Relaxed crystal structures

SrPtP (P63/mmc), relaxed in r2SCAN:
{"group": "P6_3/mmc", "cell": {"a": 4.099, "c": 9.071}, "sites": [["Sr", "2a", 0, 0, 0], ["Pt", "2d", "1/3", "2/3", 0.75], ["P", "2c", "1/3", "2/3", 0.25]]}

KCaCu2P2 (P63/mmc), relaxed in r2SCAN:
{"group": "P6_3/mmc", "cell": {"a": 3.924, "c": 18.449}, "sites": [["Ca", "2a", 0, 0, 0], ["K", "2b", 0, 0, 0.25], ["Cu", "4f", "2/3", "1/3", 0.1131], ["P", "4f", "1/3", "2/3", 0.1101]]}

KCuP (P63/mmc), relaxed in r2SCAN:
{"group": "P6_3/mmc", "cell": {"a": 3.878, "c": 10.394}, "sites": [["K", "2a", 0, 0, 0], ["Cu", "2d", "1/3", "2/3", 0.75], ["P", "2c", "1/3", "2/3", 0.25]]}

NaCuP (P63/mmc), no spin, relaxed in r2SCAN:
{"group": "P6_3/mmc", "cell": {"a": 3.836, "c": 8.752}, "sites": [["Na", "2a", 0, 0, 0], ["Cu", "2d", "1/3", "2/3", 0.75], ["P", "2c", "1/3", "2/3", 0.25]]}

NaSrCu2P2 (P63/mmc), relaxed in r2SCAN:
{"group": "P6_3/mmc", "cell": {"a": 3.94, "c": 17.624}, "sites": [["Sr", "2a", 0, 0, 0], ["Na", "2b", 0, 0, 0.25], ["Cu", "4f", "2/3", "1/3", 0.1305], ["P", "4f", "1/3", "2/3", 0.1243]]}

KSn2P2 (P63/mmc), relaxed in r2SCAN:
{"group": "P6_3/mmc", "cell": {"a": 3.953, "c": 19.561}, "sites": [["K", "2d", "2/3", "1/3", 0.25], ["Sn", "4f", "1/3", "2/3", 0.0645], ["P", "4e", 0, 0, 0.1286]]}

BaSn2P2 (P63/mmc), no spin, relaxed in r2SCAN:
{"group": "P6_3/mmc", "cell": {"a": 4.158, "c": 18.477}, "sites": [["Ba", "2d", "2/3", "1/3", 0.25], ["Sn", "4f", "1/3", "2/3", 0.0641], ["P", "4e", 0, 0, 0.1337]]}

KBaZn2P2 (P63/mmc), no spin, relaxed in r2SCAN:
{"group": "P6_3/mmc", "cell": {"a": 4.09, "c": 20.189}, "sites": [["Ba", "2a", 0, 0, 0], ["K", "2b", 0, 0, 0.25], ["Zn", "4f", "2/3", "1/3", 0.1211], ["P", "4f", "1/3", "2/3", 0.1238]]}

NaCaCu2P2 (P63/mmc), relaxed in r2SCAN:
{"group": "P6_3/mmc", "cell": {"a": 3.893, "c": 17.046}, "sites": [["Ca", "2a", 0, 0, 0], ["Na", "2b", 0, 0, 0.25], ["Cu", "4f", "2/3", "1/3", 0.1248], ["P", "4f", "1/3", "2/3", 0.119]]}

LaPtP (P63/mmc), no spin, relaxed in r2SCAN:
{"group": "P6_3/mmc", "cell": {"a": 4.23, "c": 16.438}, "sites": [["La", "2a", 0, 0, 0], ["La", "2b", 0, 0, 0.25], ["Pt", "4f", "2/3", "1/3", 0.1258], ["P", "4f", "1/3", "2/3", 0.1242]]}

YPtP (P63/mmc), relaxed in r2SCAN:
{"group": "P6_3/mmc", "cell": {"a": 4.116, "c": 15.512}, "sites": [["Y", "2a", 0, 0, 0], ["Y", "2b", 0, 0, 0.25], ["Pt", "4f", "2/3", "1/3", 0.1295], ["P", "4f", "1/3", "2/3", 0.1208]]}
